Relaxed point defects in Ag2MgGeSe2S2 (C2)

Each is one defect in a periodic cell, named by the atoms that it adds and removes. Nearby atoms may have rearranged, and its site needn't be the most stable one. Unless it was free, the lattice is the bulk crystal's, which may come from another functional.

One S vacancy (Ag12Ge6Mg6S11Se12, charge +2), relaxed in r2SCAN:
47
Lattice="4.231 -8.4767 5.1245 4.231 8.4767 5.1245 -4.7656 0 10.3024" pbc="T T T"
S 0.499 -1.252 1.834
Ag 1.566 -2.668 3.553
Se -0.505 1.546 4.148
Ag 1.924 2.311 4.238
Mg 4.186 5.652 5.126
Mg 4.207 0.005 5.183
Se 2.095 -1.462 5.88
Se 2.212 4.164 5.987
Ag 0.135 0.43 6.418
S -1.719 -1.294 7.021
S 4.772 1.53 7.007
Ge 3.056 2.787 7.737
Ge 2.486 -2.483 7.888
S 1.181 -4.145 8.351
S 1.407 1.409 8.379
Ag -0.725 2.655 8.564
Ag 5.953 0.152 8.708
Ag -0.922 -2.757 8.883
Se 3.865 -1.502 9.453
Se -2.803 1.279 9.482
Se 3.897 4.145 9.47
Mg 1.784 -5.564 10.33
Mg 1.925 5.627 10.29
Mg 1.93 0.097 10.428
Se 0.124 3.831 10.942
Se 6.322 1.306 11.049
Se 0.007 -1.542 11.08
Ag -2.102 -0.059 11.65
Ag 4.292 2.931 11.722
Ag 4.393 -2.67 11.79
S 2.402 -4.139 12.223
S 2.5 1.381 12.434
Ge 7.214 -0.056 12.785
Ge 0.745 8.371 12.82
Ge 0.647 -2.923 12.898
Ge 0.743 2.69 12.93
S -0.953 1.308 13.446
S -1.169 -4.085 13.532
S 5.546 -1.334 13.551
Ag 3.298 -0.301 14.189
Se 1.377 4.1 14.724
Mg -0.852 -6.139 14.767
Se 1.239 -1.752 14.878
Se 4.156 1.258 16.183
Ag 2.891 -2.695 16.614
Ag 2.157 2.79 16.952
S 3.185 -1.324 18.614

One S vacancy (Ag12Ge6Mg6S11Se12, charge -2), loosely relaxed in r2SCAN:
47
Lattice="4.231 -8.4767 5.1245 4.231 8.4767 5.1245 -4.7656 0 10.3024" pbc="T T T"
S 0.474 -1.328 1.861
Ag 1.352 2.691 2.638
Ag 1.678 -2.614 3.691
Se -0.373 1.437 4.258
Mg 4.117 5.67 5.053
Mg 4.224 -0.003 5.229
Se 2.269 3.954 5.806
Se 2.259 -1.441 5.95
Ag 0.29 0.217 6.548
S -1.729 -1.283 7.028
S 4.801 1.459 7.147
Ge 3.255 -3.063 7.658
Ge 3.052 2.769 7.708
S 1.221 -4.114 8.415
S 1.282 1.576 8.445
Ag -0.771 -2.695 8.886
Ag 5.905 -0.166 8.859
Ag -0.846 2.96 8.996
Se -2.826 1.216 9.495
Se 3.886 4.144 9.467
Se 3.715 -1.459 9.575
Mg 1.836 -5.545 10.253
Mg 1.845 0.057 10.34
Mg 1.986 5.708 10.27
Se 6.527 1.352 10.995
Se -0.139 -1.469 11.194
Se 0.051 4.216 11.161
Ag 4.65 -2.803 11.615
Ag 4.451 2.891 11.785
Ag -2.211 0.159 11.907
S 2.409 -4.125 12.221
S 2.418 1.474 12.307
Ge 7.246 -0.004 12.8
Ge 0.672 8.332 12.833
Ge 0.64 -2.921 12.912
Ge 0.698 2.776 12.94
S 5.549 -1.307 13.499
S -1.095 -4.19 13.569
S -1.016 1.54 13.664
Ag 3.348 -0.098 14.082
Se 1.417 4.168 14.728
Se 1.389 -1.704 14.831
Mg -0.368 -5.589 15.582
Se 4.198 1.292 16.176
Ag 1.551 -3.853 16.4
Ag 2.122 2.79 16.912
S 3.158 -1.463 18.442

One S vacancy (Ag12Ge6Mg6S11Se12, charge +1, atomic moments summing to 0.7 μB), relaxed in r2SCAN:
47
Lattice="4.231 -8.4767 5.1245 4.231 8.4767 5.1245 -4.7656 0 10.3024" pbc="T T T"
S 0.472 -1.307 1.846
Ag 1.578 -2.525 3.727
Se -0.51 1.5 4.21
Ag 1.893 2.36 4.267
Mg 4.135 5.641 5.107
Mg 4.136 -0.001 5.154
Se 2.132 -1.403 5.977
Se 2.191 4.169 6.049
Ag 0.183 0.39 6.486
S -1.728 -1.297 7.025
S 4.779 1.496 7.009
Ge 3.022 -2.96 7.626
Ge 3.091 2.773 7.763
S 1.179 -4.045 8.438
S 1.405 1.434 8.416
Ag -0.735 2.681 8.58
Ag 5.872 0.116 8.827
Ag -0.931 -2.767 8.887
Se 3.861 -1.529 9.422
Se -2.82 1.275 9.478
Se 3.963 4.103 9.51
Mg 1.756 -5.533 10.28
Mg 1.996 5.618 10.274
Mg 1.965 -0.031 10.351
Se 0.113 3.901 10.923
Se -0.038 -1.538 11.08
Se 6.344 1.364 11.096
Ag 4.376 -2.566 11.734
Ag -2.161 -0.08 11.677
Ag 4.306 2.994 11.889
S 2.399 -4.132 12.215
S 2.462 1.375 12.34
Ge 7.224 -0.053 12.789
Ge 0.734 8.367 12.81
Ge 0.626 -2.939 12.875
Ge 0.722 2.684 12.877
S -1.008 1.35 13.418
S -1.208 -4.07 13.512
S 5.553 -1.332 13.562
Ag 3.311 -0.245 14.132
Mg -0.891 -6.165 14.686
Se 1.329 4.093 14.683
Se 1.233 -1.702 14.813
Se 4.141 1.271 16.183
Ag 2.835 -2.638 16.585
Ag 2.117 2.811 16.926
S 3.161 -1.301 18.615

One S vacancy (Ag12Ge6Mg6S11Se12, charge -1, atomic moments summing to 0.6 μB), relaxed in r2SCAN:
47
Lattice="4.231 -8.4767 5.1245 4.231 8.4767 5.1245 -4.7656 0 10.3024" pbc="T T T"
S 0.504 -1.386 1.909
Ag 1.334 2.918 2.967
Ag 1.632 -2.804 3.745
Se -0.354 1.369 4.292
Mg 4.157 5.677 5.056
Mg 4.21 0.043 5.167
Se 2.267 3.987 5.778
Se 2.316 -1.498 5.932
Ag 0.268 0.072 6.544
S -1.794 -1.328 7.031
S 4.807 1.493 7.095
Ge 3.356 -2.981 7.636
Ge 3.04 2.76 7.674
Ge 3.044 8.43 7.677
S 1.403 -4.134 8.344
S 1.301 1.497 8.373
Ag -0.675 -2.802 8.775
Ag 5.919 -0.056 8.851
Ag -0.708 2.935 8.874
Se 3.786 -1.461 9.541
Se -2.719 1.215 9.504
Se 3.753 4.12 9.499
Mg 1.887 -5.562 10.258
Mg 1.829 0.007 10.301
Mg 1.802 5.682 10.267
Se 6.611 1.368 11.016
Se -0.124 -1.569 11.142
Se -0.206 4.199 11.154
Ag 4.628 -2.796 11.647
Ag -2.178 0.031 11.849
Ag 4.468 2.85 11.802
S 2.439 -4.122 12.218
S 2.362 1.488 12.238
Ge 0.661 8.366 12.85
Ge 0.666 -2.933 12.925
Ge 0.625 2.779 12.886
S 5.515 -1.275 13.485
S -1.024 -4.233 13.637
S -1.109 1.537 13.573
Ag 3.359 0.006 14.06
Se 1.428 4.157 14.657
Se 1.394 -1.642 14.812
Mg -0.262 -5.636 15.616
Se 4.194 1.333 16.203
Ag 1.269 -3.47 16.761
Ag 2.107 2.881 16.917
S 3.146 -1.421 18.473

One Se vacancy (Ag12Ge6Mg6S12Se11, charge +2), loosely relaxed in r2SCAN:
47
Lattice="4.231 -8.4767 5.1245 4.231 8.4767 5.1245 -4.7656 0 10.3024" pbc="T T T"
S 0.571 -1.292 1.782
Ag 1.614 -2.885 3.395
Ag 2.051 3.229 3.665
Mg 4.205 -5.78 5.144
Mg 4.15 0.014 5.182
Se 2.289 -1.696 5.832
Se 2.298 4.238 5.999
S -1.795 -1.176 6.872
S 4.773 1.567 6.969
S 4.693 -4.401 7.133
Ag 0.502 -0.335 7.095
Ge 3.051 -2.981 7.689
Ge 3.05 2.765 7.725
S 1.318 -4.273 8.327
Ag -0.763 -2.87 8.354
S 1.295 1.554 8.425
Ag 5.938 0.086 8.594
Ag -0.812 2.894 8.864
Se 3.846 -1.515 9.377
Se -2.799 1.275 9.515
Se 3.864 4.126 9.489
Mg 1.811 -0.083 10.227
Mg 1.887 5.545 10.336
Mg 1.101 -4.891 10.662
Se -0.034 -1.823 11.024
Se 6.329 1.223 10.999
Se -0.095 4.082 11.119
Ag -1.849 -0.044 11.562
Ag 4.556 -2.435 11.712
Ag 4.298 2.861 11.742
Ge 6.932 -0.666 12.171
S 2.346 1.357 12.161
S 2.531 -3.941 12.357
Ge 0.659 2.653 12.846
Ge 0.673 8.444 12.826
Ge 0.724 -2.802 13.076
S -1.111 1.406 13.487
S -0.986 -4.179 13.607
S 5.504 -1.231 13.713
Ag 3.345 0.051 14.016
Se 1.538 4.057 14.566
Se 1.399 -1.494 14.896
Mg -0.405 5.585 15.327
Se 4.12 1.35 16.184
Ag 2.097 2.977 16.929
Ag 1.996 -3.019 17.045
S 3.208 -1.362 18.587

One Se vacancy (Ag12Ge6Mg6S12Se11, charge +1, atomic moments summing to 0.7 μB), relaxed in r2SCAN:
47
Lattice="4.231 -8.4767 5.1245 4.231 8.4767 5.1245 -4.7656 0 10.3024" pbc="T T T"
S 0.656 -1.287 1.813
Ag 1.618 -2.914 3.386
Ag 2.059 3.243 3.67
Mg 4.213 -5.782 5.164
Mg 4.14 0.021 5.172
Se 2.286 -1.699 5.828
Se 2.307 4.239 6.011
S -1.808 -1.177 6.867
S 4.771 1.537 6.986
S 4.704 -4.363 7.139
Ag 0.491 -0.342 7.095
Ge 3.056 -2.948 7.706
Ge 3.058 2.763 7.722
S 1.316 -4.245 8.328
Ag -0.772 -2.865 8.345
S 1.307 1.535 8.429
Ag 5.967 0.161 8.712
Ag -0.788 2.863 8.902
Se 3.86 -1.503 9.397
Se -2.788 1.267 9.52
Se 3.832 4.136 9.489
Mg 1.836 -0.081 10.243
Mg 1.855 5.618 10.238
Mg 1.013 -4.866 10.653
Se -0.006 -1.821 11.034
Se 6.403 1.328 11.044
Se -0.081 4.115 11.122
Ag -1.884 -0.09 11.606
Ag 4.322 2.853 11.726
Ag 4.424 -2.524 11.762
Ge 6.86 -0.885 11.838
S 2.353 1.377 12.166
S 2.466 -4.027 12.38
Ge 0.669 2.674 12.842
Ge 0.668 8.454 12.828
Ge 0.713 -2.815 13.092
S -1.099 1.423 13.475
S -0.99 -4.188 13.622
S 5.53 -1.221 13.645
Ag 3.391 0.02 13.965
Se 1.539 4.066 14.578
Se 1.399 -1.48 14.887
Mg -0.357 5.641 15.395
Se 4.098 1.339 16.173
Ag 2.087 2.955 16.94
Ag 2.008 -2.99 17.058
S 3.215 -1.35 18.609

One Ge vacancy (Ag12Ge5Mg6S12Se12, charge -4), relaxed in r2SCAN:
47
Lattice="4.231 -8.4767 5.1245 4.231 8.4767 5.1245 -4.7656 0 10.3024" pbc="T T T"
S 0.429 -1.336 1.755
Ag 1.793 2.945 3.548
Ag 1.619 -2.31 3.675
Se -0.424 1.379 4.341
Mg 3.952 5.634 5.012
Mg 4.3 -5.513 5.206
Mg 4.096 -0.134 5.175
Se 2.368 -1.692 5.974
Se 2.098 4.091 5.976
Ag 0.491 -0.03 6.357
S 4.889 -4.204 7.021
S 4.766 1.436 7.021
S -1.763 -1.274 7.124
Ge 3.044 -8.453 7.696
Ge 3.04 2.724 7.696
S 1.205 -4.202 8.363
S 1.307 1.445 8.37
Ag -0.868 -3.015 8.716
Ag -0.788 2.819 8.787
Ag 5.585 -0.022 9.057
Se 3.7 -1.688 9.4
Se 3.983 4.08 9.423
Se -2.848 1.288 9.525
Mg 1.782 -5.519 10.176
Mg 1.978 -0.13 10.209
Mg 2.129 5.627 10.377
Se -0.09 -1.608 11.02
Se 0.102 4.091 11.012
Se 6.51 1.388 11.058
Ag 4.462 -2.273 11.7
Ag -2.123 -0.108 11.737
Ag 4.279 2.936 11.861
S 2.432 -4.139 12.186
S 2.357 1.369 12.197
Ge 0.658 -2.935 12.844
Ge 0.659 2.674 12.849
Ge 0.66 8.397 12.846
S -1.114 -4.147 13.493
S -1.045 1.38 13.503
S 5.662 -1.341 13.634
Ag 3.439 -0.131 13.96
Se 1.395 -1.615 14.675
Se 1.211 4.098 14.682
Se 4.161 1.282 16.164
Ag 2.094 2.807 16.898
Ag 2.198 -3.016 17.002
S 3.076 -1.262 18.571

One Ge vacancy (Ag12Ge5Mg6S12Se12, charge -3, atomic moments summing to 0.7 μB), relaxed in r2SCAN:
47
Lattice="4.231 -8.4767 5.1245 4.231 8.4767 5.1245 -4.7656 0 10.3024" pbc="T T T"
S 0.46 -1.336 1.796
Ge -1.184 0.005 2.571
Ag 1.743 3.004 3.564
Ag 1.649 -2.359 3.722
Se -0.374 1.345 4.345
Mg 3.999 5.656 5.035
Mg 4.256 -5.53 5.168
Mg 4.132 -0.107 5.154
Se 2.384 -1.648 6.006
Se 2.124 4.109 5.97
Ag 0.41 -0.082 6.429
S 4.773 -4.203 7.015
S 4.774 1.427 7.044
S -1.779 -1.317 7.148
Ge 3.038 2.722 7.692
S 1.286 -4.207 8.365
S 1.302 1.445 8.369
Ag -0.81 -3.079 8.742
Ag -0.785 2.81 8.785
Ag 5.628 -0.106 9.02
Se 3.641 -1.674 9.357
Se 3.956 4.107 9.411
Se -2.861 1.287 9.524
Mg 1.849 -5.524 10.211
Mg 1.95 -0.098 10.25
Mg 2.076 5.642 10.353
Se -0.094 -1.6 11.024
Se 6.484 1.349 11.049
Se 0.065 4.094 11.02
Ag 4.465 -2.288 11.633
Ag -2.115 -0.081 11.736
Ag 4.34 2.997 11.801
S 2.451 -4.116 12.2
S 2.392 1.425 12.208
Ge 0.664 -2.921 12.846
Ge 0.654 8.395 12.845
Ge 0.661 2.692 12.853
S -1.116 -4.135 13.477
S -1.066 1.424 13.504
S 5.635 -1.336 13.599
Ag 3.435 -0.098 13.966
Se 1.405 -1.607 14.682
Se 1.246 4.101 14.684
Se 4.187 1.293 16.161
Ag 2.091 2.788 16.902
Ag 2.115 -3.087 16.972
S 3.078 -1.307 18.542

One interstitial S atom (Ag12Ge6Mg6S13Se12, charge -2), loosely relaxed in r2SCAN:
49
Lattice="4.231 -8.4767 5.1245 4.231 8.4767 5.1245 -4.7656 0 10.3024" pbc="T T T"
S 1.134 1.169 2.329
Ge -0.946 0.112 2.384
Ag 1.773 -2.921 3.498
Ag 0.793 2.476 4.452
Mg 4.527 -5.849 5.538
Se 2.342 -1.384 5.727
Se 2.284 3.979 5.759
Ag 0.318 0.144 6.481
S -1.871 -1.362 6.904
S 4.786 1.564 7.047
S 4.349 6.584 6.96
S 4.669 -4.107 7.357
Ge 3.019 -2.668 7.636
Ge 3.013 2.784 7.687
S 1.217 -3.887 8.264
S 1.266 1.54 8.369
Ag 5.827 -0.065 8.692
Ag -0.738 -2.409 8.857
Ag -0.961 2.782 8.945
Se 3.693 -1.388 9.519
Se -2.777 0.982 9.468
Se 3.769 4.152 9.46
Se 2.905 -7.385 9.732
Mg 1.801 5.794 10.017
Mg 1.53 -5.35 10.241
Mg 1.853 0.207 10.354
Se 6.52 1.336 10.822
Se 0.038 4.141 11.028
Se -0.007 -1.449 11.235
Ag 4.556 -2.857 11.612
Ag -2.45 -0.875 11.619
Ag 4.673 2.958 11.685
S 2.426 -4.156 12.207
S 2.631 1.582 12.212
Ge 0.885 2.825 12.874
Ge 0.745 -2.892 12.992
S 5.503 -1.277 13.241
S -0.813 1.65 13.464
S -0.846 -4.247 13.776
Ag 3.566 0.033 14.025
Se 1.601 4.275 14.641
Se 1.51 -1.517 14.753
Mg -0.58 5.565 15.097
Mg -0.416 0.185 15.327
Se 3.854 1.466 16.224
Ag 2.017 -3.112 16.849
Ag 1.937 3.203 17.081
Ge 4.869 -0.042 17.777
S 3.125 -1.355 18.411

One interstitial S atom (Ag12Ge6Mg6S13Se12, charge -1, atomic moments summing to 0.7 μB), relaxed in r2SCAN:
49
Lattice="4.231 -8.4767 5.1245 4.231 8.4767 5.1245 -4.7656 0 10.3024" pbc="T T T"
S 1.094 1.123 2.115
Ge -1.005 0.098 2.448
Ag 1.763 -2.931 3.541
Ag 1.424 2.487 4.048
Se -0.838 1.289 4.641
Mg 4.42 -5.819 5.424
Se 2.333 -1.459 5.785
Se 2.173 4.057 5.866
Ag 0.261 -0.096 6.687
S -1.925 -1.389 6.874
S 4.789 1.573 7.033
S 4.36 6.603 7.028
S 4.708 -4.11 7.269
Ge 3.022 -2.745 7.681
Ge 3.009 2.761 7.695
S 1.239 -3.969 8.331
S 1.261 1.512 8.358
Ag 5.8 -0.007 8.716
Ag -0.713 -2.435 8.776
Ag -0.895 2.808 8.909
Se -2.765 1.037 9.401
Se 3.704 -1.406 9.519
Se 3.762 4.118 9.472
Mg 1.778 5.694 10.052
Mg 1.631 -5.434 10.296
Mg 1.824 0.169 10.337
Se 6.434 1.327 10.907
Se -0.062 4.135 11.056
Se -0.034 -1.484 11.19
Ag -2.487 -0.891 11.464
Ag 4.49 -2.684 11.738
Ag 4.564 2.954 11.736
S 2.442 -4.121 12.23
S 2.502 1.595 12.204
Ge 0.791 2.857 12.903
Ge 0.721 -2.894 12.97
S 5.553 -1.189 13.397
S -0.879 1.613 13.546
S -0.882 -4.258 13.718
Ag 3.529 0.105 13.946
Se 1.535 4.314 14.632
Se 1.505 -1.489 14.698
Mg -0.654 5.574 15.172
Mg -0.434 0.109 15.395
Se 3.929 1.441 16.179
Ag 2.003 -2.942 16.86
Ag 1.96 3.184 16.999
Ge 4.845 -0.062 17.777
S 3.1 -1.316 18.482

One interstitial Se atom (Ag12Ge6Mg6S12Se13, charge -2), loosely relaxed in r2SCAN:
49
Lattice="4.231 -8.4767 5.1245 4.231 8.4767 5.1245 -4.7656 0 10.3024" pbc="T T T"
Ge -0.955 0.051 2.388
Se 1.276 1.113 2.418
Ag 1.774 -2.917 3.488
Ag 0.719 2.48 4.587
Mg 4.535 -5.837 5.504
Se 2.345 -1.375 5.716
Se 2.299 3.97 5.762
Ag 0.268 0.097 6.495
S -1.887 -1.392 6.893
S 4.352 6.515 6.905
S 4.813 1.571 7.037
S 4.663 -4.139 7.346
Ge 3.026 -2.68 7.612
Ge 3.031 2.773 7.684
S 1.213 -3.868 8.263
S 1.285 1.515 8.35
Ag 5.837 -0.052 8.68
Ag -0.682 -2.306 8.872
Ag -0.953 2.723 8.957
Se 3.726 -1.407 9.495
Se -2.794 0.947 9.467
Se 3.787 4.125 9.47
Se 2.863 -7.377 9.729
Mg 1.823 5.761 10.002
Mg 1.512 -5.338 10.241
Mg 1.904 0.202 10.327
Se 6.555 1.311 10.821
Se 0.05 4.127 11.006
Se 0.044 -1.412 11.267
Ag -2.449 -1.023 11.498
Ag 4.546 -2.885 11.593
Ag 4.729 2.938 11.704
S 2.435 -4.183 12.221
S 2.676 1.567 12.19
Ge 0.949 2.838 12.846
Ge 0.772 -2.897 13.001
S 5.521 -1.306 13.224
S -0.751 1.699 13.502
S -0.838 -4.245 13.763
Ag 3.596 0.03 14.017
Se 1.671 4.305 14.601
Se 1.54 -1.526 14.763
Mg -0.56 5.511 15.04
Mg -0.395 0.175 15.326
Se 3.833 1.466 16.216
Ag 2.019 -3.143 16.854
Ag 1.936 3.246 17.043
Ge 4.855 -0.055 17.756
S 3.116 -1.373 18.393

One interstitial Se atom (Ag12Ge6Mg6S12Se13, charge -1, atomic moments summing to 0.7 μB), relaxed in r2SCAN:
49
Lattice="4.231 -8.4767 5.1245 4.231 8.4767 5.1245 -4.7656 0 10.3024" pbc="T T T"
Ge -1.021 -0.07 2.421
Se 1.199 0.941 2.481
Ag 1.766 -2.891 3.436
Ag 0.821 2.714 4.267
Mg 4.464 -5.883 5.492
Se 2.339 -1.438 5.714
Se 2.209 4.039 5.848
Ag 0.331 0.09 6.486
S 4.422 6.487 6.818
S -1.842 -1.346 6.95
S 4.793 1.573 7.002
S 4.692 -4.135 7.271
Ge 3.001 -2.722 7.62
Ge 3.022 2.762 7.692
S 1.184 -3.882 8.283
S 1.286 1.5 8.349
Ag 5.865 0.007 8.647
Ag -0.829 2.844 8.892
Ag -0.781 -2.378 8.976
Se 3.768 -1.419 9.45
Se -2.734 1.093 9.435
Se 3.817 4.107 9.465
Se 3.042 -7.24 9.756
Mg 1.877 5.698 10.135
Mg 1.503 -5.32 10.281
Mg 1.908 0.137 10.293
Se 6.51 1.247 10.896
Se 0.038 4.127 11.055
Ag -2.504 -0.946 11.205
Se 0.022 -1.396 11.29
Ag 4.477 -2.738 11.663
Ag 4.682 2.936 11.717
S 2.426 -4.122 12.226
S 2.639 1.517 12.167
Ge 0.91 2.769 12.844
Ge 0.743 -2.882 13.027
S 5.581 -1.327 13.371
S -0.834 1.672 13.49
S -0.865 -4.234 13.778
Ag 3.601 0.048 13.994
Se 1.643 4.193 14.618
Se 1.539 -1.494 14.761
Mg -0.6 5.39 15.004
Mg -0.436 0.148 15.321
Se 3.901 1.425 16.224
Ag 2.041 -3.045 16.865
Ag 1.984 3.172 17.095
Ge 4.881 -0.06 17.807
S 3.147 -1.351 18.456

One interstitial Ag atom (Ag13Ge6Mg6S12Se12, charge +1), loosely relaxed in r2SCAN:
49
Lattice="4.231 -8.4767 5.1245 4.231 8.4767 5.1245 -4.7656 0 10.3024" pbc="T T T"
S 0.521 -1.334 1.876
Ag 1.844 -2.534 3.585
Ag 1.582 2.857 3.621
Se -0.449 1.291 4.327
Mg 4.229 -5.682 5.124
Mg 4.229 -0.048 5.122
Se 2.268 4.098 5.85
Se 2.258 -1.523 5.954
Ag 0.135 -0.03 6.509
S 4.765 -4.168 7.004
S 4.848 1.439 6.993
S -1.851 -1.378 7.119
Ge 3.13 2.732 7.564
Ge 3.015 -2.949 7.695
Ge 3.024 8.411 7.666
S 1.392 1.383 8.246
S 1.291 -4.228 8.332
Ag -0.737 -2.85 8.828
Ag 5.845 -0.016 8.779
Ag -0.689 2.839 8.882
Se 3.941 4.219 9.312
Se 3.812 -1.596 9.479
Se -2.781 1.291 9.54
Mg 1.847 -5.653 10.274
Mg 1.848 -0.127 10.274
Ag 1.853 2.932 10.272
Mg 1.846 5.764 10.275
Se 6.474 1.285 11.008
Se -0.115 -1.599 11.068
Se -0.245 4.208 11.231
Ag 4.441 -2.852 11.718
Ag 4.397 2.852 11.651
Ag -2.142 -0.014 11.762
S 2.41 -4.227 12.215
S 2.313 1.388 12.299
Ge 0.685 -2.949 12.854
Ge 0.676 8.412 12.883
Ge 0.572 2.731 12.986
S 5.551 -1.379 13.427
S -1.062 -4.17 13.544
S -1.146 1.437 13.551
Ag 3.566 -0.031 14.034
Se 1.436 -1.516 14.59
Se 1.43 4.102 14.697
Mg -0.535 5.644 15.423
Se 4.144 1.288 16.219
Ag 2.122 2.859 16.925
Ag 1.863 -2.537 16.951
S 3.18 -1.335 18.665

One interstitial Mg atom (Ag12Ge6Mg7S12Se12, charge +1, atomic moments summing to 0.7 μB), relaxed in r2SCAN:
49
Lattice="4.231 -8.4767 5.1245 4.231 8.4767 5.1245 -4.7656 0 10.3024" pbc="T T T"
S 0.489 -1.396 1.912
Ag 1.574 2.892 3.529
Ag 1.769 -2.546 3.706
Se -0.403 1.286 4.301
Mg 4.147 -5.659 5.151
Se 2.292 4.092 5.75
Se 2.281 -1.436 6.004
Ag 0.15 0.083 6.557
S 4.786 -4.11 6.947
S 4.974 1.382 6.924
S -1.828 -1.274 7.206
Ge 3.218 2.729 7.538
Ge 3.062 -2.897 7.702
Ge 3.019 8.399 7.663
S 1.374 -4.204 8.38
S 1.289 1.349 8.442
Ag -0.739 -2.943 8.723
Ag 5.817 -0.084 8.743
Ag -0.84 2.727 8.872
Se 3.821 -1.618 9.543
Se -2.897 1.278 9.633
Se 3.803 4.36 9.628
Mg 1.888 2.852 10.199
Mg 1.917 -5.659 10.294
Mg 1.747 -0.3 10.255
Mg 1.882 5.982 10.334
Se 6.455 1.236 10.985
Se -0.199 -1.722 11.055
Se -0.09 4.176 11.115
Ag 4.52 2.869 11.721
Ag 4.508 -2.961 11.761
Ag -2.152 -0.113 11.792
S 2.278 1.454 12.144
S 2.404 -4.236 12.244
Ge 0.654 -2.98 12.872
Ge 0.641 8.455 12.912
Ge 0.55 2.74 12.976
S 5.501 -1.332 13.422
S -1.154 1.437 13.504
S -1.119 -4.159 13.576
Ag 3.54 0.116 13.929
Se 1.466 -1.486 14.523
Se 1.425 4.09 14.675
Mg -0.495 -0.045 15.392
Mg -0.553 5.655 15.398
Se 4.186 1.302 16.193
Ag 1.947 -2.553 16.844
Ag 2.181 2.871 16.918
S 3.18 -1.361 18.62

One interstitial Ge atom (Ag12Ge7Mg6S12Se12, charge +4), relaxed in r2SCAN:
49
Lattice="4.231 -8.4767 5.1245 4.231 8.4767 5.1245 -4.7656 0 10.3024" pbc="T T T"
S 0.419 -1.523 2
Ag 1.567 2.88 3.461
Ag 1.879 -2.389 3.735
Se -0.443 1.347 4.264
Mg 4.228 -5.67 5.123
Se 2.225 4.043 5.785
Se 2.266 -1.373 6.063
Ag 0.158 0.089 6.459
S 4.805 -4.089 6.918
S 4.883 1.45 7.055
S -1.775 -1.28 7.171
Ge 3.172 2.751 7.446
Ge 3.019 8.413 7.646
Ge 3.064 -2.917 7.698
Ge -3.551 -0.059 7.776
S 1.316 -4.148 8.36
S 1.387 1.52 8.471
Ag 5.981 -0.217 8.633
Ag -1.047 2.644 8.632
Ag -0.773 -2.869 8.803
Se 3.904 -1.614 9.481
Se 3.693 4.105 9.506
Se -2.854 1.16 9.68
Mg 1.848 -5.623 10.271
Mg 1.839 -0.409 10.268
Ge 1.851 2.826 10.275
Mg 1.85 6.068 10.278
Se 6.544 1.156 10.871
Se 0.007 4.101 11.046
Se -0.217 -1.623 11.065
Ag 4.481 -2.876 11.73
Ag -2.277 -0.214 11.919
Ag 4.734 2.633 11.918
S 2.309 1.51 12.073
S 2.385 -4.145 12.179
Ge 0.638 -2.915 12.851
Ge 0.529 2.748 13.103
S 5.482 -1.296 13.373
S -1.179 1.444 13.495
S -1.102 -4.085 13.632
Ag 3.562 0.081 14.088
Se 1.438 -1.364 14.477
Se 1.48 4.045 14.755
Mg -0.531 0.017 15.428
Mg -0.531 5.603 15.418
Se 4.139 1.35 16.281
Ag 1.812 -2.39 16.803
Ag 2.137 2.888 17.085
S 3.283 -1.524 18.536

One interstitial Ge atom (Ag12Ge7Mg6S12Se12, charge +2), loosely relaxed in r2SCAN:
49
Lattice="4.231 -8.4767 5.1245 4.231 8.4767 5.1245 -4.7656 0 10.3024" pbc="T T T"
Ge 0.985 1.095 1.759
S 0.414 -1.271 1.942
Ag 1.588 -2.685 3.661
Ag 1.666 2.984 3.726
Se -0.482 1.179 4.38
Mg 4.097 -5.456 4.987
Mg 4.185 -0.05 5.154
Se 2.219 -1.535 5.937
Se 2.273 4.177 5.936
Ag 0.218 0.059 6.707
S 4.73 -4.187 7.014
S -1.819 -1.367 7.015
S 4.756 1.471 7.006
Ge 3.021 -2.884 7.706
Ge 3.057 2.758 7.679
S 1.351 -4.218 8.362
S 1.338 1.503 8.382
Ag -0.832 -3.026 8.586
Ag 5.91 0.142 8.791
Ag -0.745 2.782 8.939
Se 3.916 -1.543 9.44
Se 3.837 4.149 9.438
Se -2.916 1.264 9.459
Mg 1.989 0.004 10.23
Mg 1.86 -5.625 10.308
Mg 1.837 5.571 10.286
Se 0.13 -1.732 10.832
Se 6.492 1.257 11.118
Se -0.134 4.108 11.111
Ag -1.343 0.217 11.369
Ag 4.309 -2.889 11.644
Ag 4.429 2.925 11.693
S 2.397 1.506 12.168
S 2.365 -4.281 12.303
Ge 0.631 8.311 12.742
Ge 0.676 -2.904 12.831
Ge 0.682 2.762 12.865
Ge 6.977 -0.199 12.956
S -1.166 -4.075 13.38
S 5.306 -1.488 13.517
S -1.089 1.452 13.503
Ag 3.333 0.034 13.938
Se 1.356 -1.562 14.648
Se 1.389 4.071 14.69
Mg -0.547 5.663 15.362
Se 4.151 1.263 16.136
Ag 2.033 -2.831 16.892
Ag 2.109 2.728 16.902
S 3.122 -1.342 18.602

One interstitial Ge atom (Ag12Ge7Mg6S12Se12, charge +3, atomic moments summing to 0.7 μB), relaxed in r2SCAN:
49
Lattice="4.231 -8.4767 5.1245 4.231 8.4767 5.1245 -4.7656 0 10.3024" pbc="T T T"
S 0.441 -1.418 1.934
Ag 1.58 2.875 3.51
Ag 1.79 -2.496 3.659
Se -0.445 1.334 4.287
Se 2.24 4.072 5.797
Se 2.253 -1.459 6
Ag 0.198 0.098 6.494
S 4.807 -4.121 6.936
S 4.87 1.425 7.03
S -1.771 -1.283 7.149
Ge 3.172 2.748 7.465
Ge 3.049 -2.947 7.677
Ge -3.528 -0.034 7.768
S 1.313 -4.202 8.328
S 1.409 1.451 8.372
Ag 5.92 -0.173 8.704
Ag -0.758 -2.885 8.779
Ag -0.848 2.754 8.813
Se 3.798 4.195 9.412
Se 3.87 -1.646 9.477
Se -2.808 1.228 9.634
Mg 1.849 -5.63 10.273
Mg 1.842 -0.35 10.265
Ge 1.85 2.85 10.276
Mg 1.851 6.011 10.273
Se 6.499 1.227 10.915
Se -0.177 -1.656 11.063
Se -0.099 4.196 11.143
Ag 4.457 -2.886 11.753
Ag -2.211 -0.175 11.844
Ag 4.539 2.731 11.764
S 2.389 -4.203 12.218
S 2.283 1.44 12.172
Ge 7.23 -0.039 12.775
Ge 0.657 -2.944 12.869
Ge 0.526 2.742 13.085
S 5.477 -1.293 13.39
S -1.175 1.423 13.518
S -1.1 -4.117 13.61
Ag 3.521 0.098 14.049
Se 1.449 -1.446 14.539
Se 1.463 4.068 14.747
Mg -0.536 -5.679 15.423
Mg -0.534 -0.032 15.425
Mg -0.531 5.625 15.419
Se 4.139 1.337 16.259
Ag 1.906 -2.491 16.875
Ag 2.116 2.877 17.044
S 3.264 -1.419 18.601
